Relaxed structures: Sb(0001) on TiO2-ended BaTiO3(001) (cubic perovskite structure)

The metal film is strained to fit the substrate, and the learned potential PET-MAD placed it. DFT then relaxed the substrate's upper half and the film's two nearest planes, with the rest of the film rigid.

The substrate's slab alone (27 Ba, 81 O and 27 Ti atoms), relaxed in r2SCAN+rVV10:
135
Lattice="3.9824 7.9648 0 -15.9296 3.9824 0 0 0 32.8595" pbc="T T F"
O -5.978 1.987 5.5
O -1.995 1.987 5.5
Ba -15.923 3.989 5.522
Ba -11.941 3.989 5.522
Ba -7.959 3.989 5.522
Ba -3.976 3.989 5.522
Ba 0.006 3.989 5.522
O -13.942 5.97 5.5
O -9.96 5.97 5.5
O -5.978 5.97 5.5
O -1.995 5.97 5.5
O 1.987 5.97 5.5
Ba -11.941 7.972 5.522
Ba -7.959 7.972 5.522
Ba -3.976 7.972 5.522
Ba 0.006 7.972 5.522
O -9.96 9.952 5.5
O -5.977 9.952 5.5
Ti -5.96 2.006 7.386
O -3.99 1.987 7.413
Ti -1.978 2.006 7.386
O -0.008 1.987 7.413
O -13.942 3.974 7.413
O -9.96 3.974 7.413
O -5.978 3.974 7.413
O -1.995 3.974 7.413
O 1.987 3.974 7.413
Ti -13.925 5.988 7.386
O -11.955 5.969 7.413
Ti -9.943 5.988 7.386
O -7.972 5.969 7.413
Ti -5.96 5.988 7.386
O -3.99 5.969 7.413
Ti -1.978 5.988 7.386
O -0.008 5.969 7.413
Ti 2.004 5.988 7.386
O -9.96 7.957 7.413
O -5.977 7.957 7.413
O -1.995 7.957 7.413
O 1.987 7.957 7.413
O -11.955 9.952 7.413
Ti -9.943 9.97 7.386
O -7.972 9.952 7.413
Ti -5.961 9.97 7.386
O -3.99 9.952 7.413
Ba 0 0 9.457
O -5.974 1.991 9.457
O -1.991 1.991 9.457
Ba -11.947 3.982 9.457
Ba -7.965 3.982 9.457
Ba -3.982 3.982 9.457
Ba 0 3.982 9.457
O -13.938 5.974 9.457
O -9.956 5.974 9.457
O -5.974 5.974 9.457
O -1.991 5.974 9.457
O 1.991 5.974 9.457
Ba -11.947 7.965 9.457
Ba -7.965 7.965 9.457
Ba -3.982 7.965 9.457
Ba 0 7.965 9.457
O -9.956 9.956 9.457
O -5.974 9.956 9.457
Ti -5.904 1.928 11.414
Ti -1.925 1.921 11.414
O -8.016 2.023 11.437
O -4.03 2.023 11.426
O -0.048 2.018 11.424
O -13.967 4.028 11.434
O -9.984 4.032 11.438
O -5.998 4.037 11.439
O -2.016 4.037 11.437
O 1.963 4.032 11.435
Ti -13.875 5.899 11.412
Ti -9.889 5.902 11.414
Ti -5.901 5.906 11.414
Ti -1.921 5.906 11.408
Ti 2.056 5.902 11.404
O -11.998 5.998 11.433
O -8.015 6.001 11.44
O -4.03 6.005 11.436
O -0.05 6.003 11.431
O -9.986 8.014 11.437
O -6.001 8.019 11.438
O -2.018 8.021 11.435
O 1.964 8.015 11.432
Ti -9.892 9.885 11.408
Ti -5.907 9.891 11.413
O -12.001 9.981 11.434
O -8.02 9.983 11.439
O -5.965 2.022 13.445
O -1.997 2.01 13.434
O -13.965 5.986 13.441
O -1.997 6.011 13.445
O 1.973 5.994 13.442
O -9.977 9.972 13.448
Ba 0.003 3.94 13.525
Ba -11.944 3.973 13.529
Ba -7.943 3.967 13.541
Ba -3.956 3.955 13.536
O -9.98 5.995 13.451
O -5.981 6.01 13.451
Ba -11.959 7.922 13.523
Ba -7.971 7.946 13.525
Ba -3.978 7.974 13.521
Ba 0.004 7.976 13.512
Ba 3.981 7.961 13.512
O -5.981 9.983 13.451
Ti -6.017 1.913 15.328
Ti -1.996 1.884 15.325
Ti -13.917 5.867 15.325
Ti -9.883 5.893 15.325
Ti -5.869 5.915 15.317
Ti -1.93 5.919 15.303
Ti 1.957 5.903 15.296
Ti -10.056 9.881 15.307
Ti -6.071 9.887 15.321
O -7.872 2.061 15.437
O -3.916 2.061 15.443
O -0.036 2.054 15.439
O -13.957 4.05 15.438
O -1.987 4.141 15.447
O 1.969 4.117 15.445
O -12.049 6.034 15.441
O -8.05 6.044 15.435
O -4.015 6.06 15.424
O -0.004 6.052 15.416
O 1.999 8.034 15.428
O -1.97 8.065 15.444
O -11.935 10.01 15.417
O -7.915 10.011 15.428
O -9.967 4.08 15.452
O -5.961 4.121 15.455
O -9.978 8.078 15.453
O -5.97 8.075 15.455

The substrate's slab alone (27 Ba, 81 O and 27 Ti atoms), relaxed in r2SCAN+rVV10:
135
Lattice="3.9824 7.9648 0 -15.9296 3.9824 0 0 0 32.8595" pbc="T T F"
O -5.978 1.987 5.5
O -1.995 1.987 5.5
Ba -15.923 3.989 5.522
Ba -11.941 3.989 5.522
Ba -7.959 3.989 5.522
Ba -3.976 3.989 5.522
Ba 0.006 3.989 5.522
O -13.942 5.97 5.5
O -9.96 5.97 5.5
O -5.978 5.97 5.5
O -1.995 5.97 5.5
O 1.987 5.97 5.5
Ba -11.941 7.972 5.522
Ba -7.959 7.972 5.522
Ba -3.976 7.972 5.522
Ba 0.006 7.972 5.522
O -9.96 9.952 5.5
O -5.977 9.952 5.5
Ti -5.96 2.006 7.386
O -3.99 1.987 7.413
Ti -1.978 2.006 7.386
O -0.008 1.987 7.413
O -13.942 3.974 7.413
O -9.96 3.974 7.413
O -5.978 3.974 7.413
O -1.995 3.974 7.413
O 1.987 3.974 7.413
Ti -13.925 5.988 7.386
O -11.955 5.969 7.413
Ti -9.943 5.988 7.386
O -7.972 5.969 7.413
Ti -5.96 5.988 7.386
O -3.99 5.969 7.413
Ti -1.978 5.988 7.386
O -0.008 5.969 7.413
Ti 2.004 5.988 7.386
O -9.96 7.957 7.413
O -5.977 7.957 7.413
O -1.995 7.957 7.413
O 1.987 7.957 7.413
O -11.955 9.952 7.413
Ti -9.943 9.97 7.386
O -7.972 9.952 7.413
Ti -5.961 9.97 7.386
O -3.99 9.952 7.413
Ba 0 0 9.457
O -5.974 1.991 9.457
O -1.991 1.991 9.457
Ba -11.947 3.982 9.457
Ba -7.965 3.982 9.457
Ba -3.982 3.982 9.457
Ba 0 3.982 9.457
O -13.938 5.974 9.457
O -9.956 5.974 9.457
O -5.974 5.974 9.457
O -1.991 5.974 9.457
O 1.991 5.974 9.457
Ba -11.947 7.965 9.457
Ba -7.965 7.965 9.457
Ba -3.982 7.965 9.457
Ba 0 7.965 9.457
O -9.956 9.956 9.457
O -5.974 9.956 9.457
O -7.97 1.992 11.428
Ti -5.966 1.983 11.405
O -3.988 1.992 11.428
Ti -1.984 1.983 11.405
O -0.005 1.992 11.428
O -13.94 3.987 11.428
O -9.958 3.987 11.428
O -5.976 3.987 11.428
O -1.993 3.987 11.428
O 1.989 3.987 11.428
Ti -13.931 5.966 11.405
O -11.953 5.975 11.428
Ti -9.949 5.966 11.405
O -7.97 5.975 11.428
Ti -5.966 5.966 11.405
O -3.988 5.975 11.428
Ti -1.984 5.966 11.405
O -0.005 5.975 11.428
Ti 1.998 5.966 11.405
O -9.958 7.97 11.428
O -5.976 7.97 11.428
O -1.993 7.97 11.428
O 1.989 7.97 11.428
Ti -9.949 9.948 11.405
Ti -5.966 9.948 11.405
O -11.953 9.957 11.428
O -7.97 9.957 11.428
O -5.986 2.003 13.433
O -2.004 2.003 13.433
O -13.951 5.985 13.433
O -9.969 5.985 13.433
O -5.986 5.985 13.433
O -2.004 5.985 13.433
O 1.979 5.985 13.433
O -9.968 9.968 13.433
O -5.986 9.968 13.433
Ba -11.937 3.971 13.505
Ba -7.954 3.971 13.505
Ba -3.972 3.971 13.505
Ba 0.011 3.971 13.505
Ba -11.937 7.953 13.505
Ba -7.954 7.953 13.505
Ba -3.972 7.953 13.505
Ba 0.011 7.953 13.505
Ba -11.937 11.936 13.505
Ti -5.896 1.913 15.311
Ti -1.914 1.913 15.311
Ti -13.861 5.895 15.311
Ti -9.879 5.895 15.311
Ti -5.896 5.895 15.311
Ti -1.914 5.895 15.311
Ti 2.069 5.895 15.311
Ti -9.879 9.877 15.311
Ti -5.896 9.877 15.311
O -8.065 2.05 15.434
O -4.083 2.05 15.434
O -0.1 2.05 15.434
O -13.998 4.082 15.434
O -10.016 4.082 15.434
O -6.034 4.081 15.434
O -2.051 4.081 15.434
O 1.931 4.081 15.434
O -12.047 6.033 15.434
O -8.065 6.033 15.434
O -4.082 6.033 15.434
O -0.1 6.033 15.434
O -10.016 8.064 15.434
O -6.034 8.064 15.434
O -2.051 8.064 15.434
O 1.931 8.064 15.434
O -12.047 10.015 15.434
O -8.065 10.015 15.434

The strained film alone (48 Sb atoms), relaxed in r2SCAN+rVV10:
48
Lattice="3.9824 7.9648 0 -15.9296 3.9824 0 0 0 32.8595" pbc="T T F"
Sb -4.304 1.994 17.922
Sb 0.176 1.994 17.922
Sb -11.273 5.977 17.922
Sb -6.793 5.977 17.922
Sb -2.313 5.977 17.922
Sb 2.168 5.977 17.922
Sb -9.282 9.959 17.922
Sb -4.802 9.959 17.922
Sb -11.078 3.337 19.348
Sb -6.597 3.337 19.348
Sb -2.117 3.337 19.348
Sb -13.567 7.319 19.348
Sb -9.086 7.319 19.348
Sb -4.606 7.319 19.348
Sb -0.126 7.319 19.348
Sb -11.575 11.302 19.348
Sb -1.867 0.721 21.549
Sb -13.316 4.703 21.549
Sb -8.836 4.703 21.549
Sb -4.356 4.703 21.549
Sb 0.124 4.703 21.549
Sb -11.325 8.685 21.549
Sb -6.845 8.685 21.549
Sb -2.365 8.685 21.549
Sb -4.19 2.048 23.059
Sb 0.29 2.048 23.059
Sb -11.159 6.03 23.059
Sb -6.679 6.03 23.059
Sb -2.199 6.03 23.059
Sb 2.281 6.03 23.059
Sb -9.168 10.013 23.059
Sb -4.688 10.013 23.059
Sb -10.993 3.376 25.33
Sb -6.513 3.376 25.33
Sb -2.033 3.376 25.33
Sb -13.482 7.358 25.33
Sb -9.002 7.358 25.33
Sb -4.522 7.358 25.33
Sb -0.042 7.358 25.33
Sb -11.491 11.34 25.33
Sb -1.867 0.721 26.84
Sb -13.316 4.703 26.84
Sb -8.836 4.703 26.84
Sb -4.356 4.703 26.84
Sb 0.124 4.703 26.84
Sb -11.325 8.685 26.84
Sb -6.845 8.685 26.84
Sb -2.365 8.685 26.84
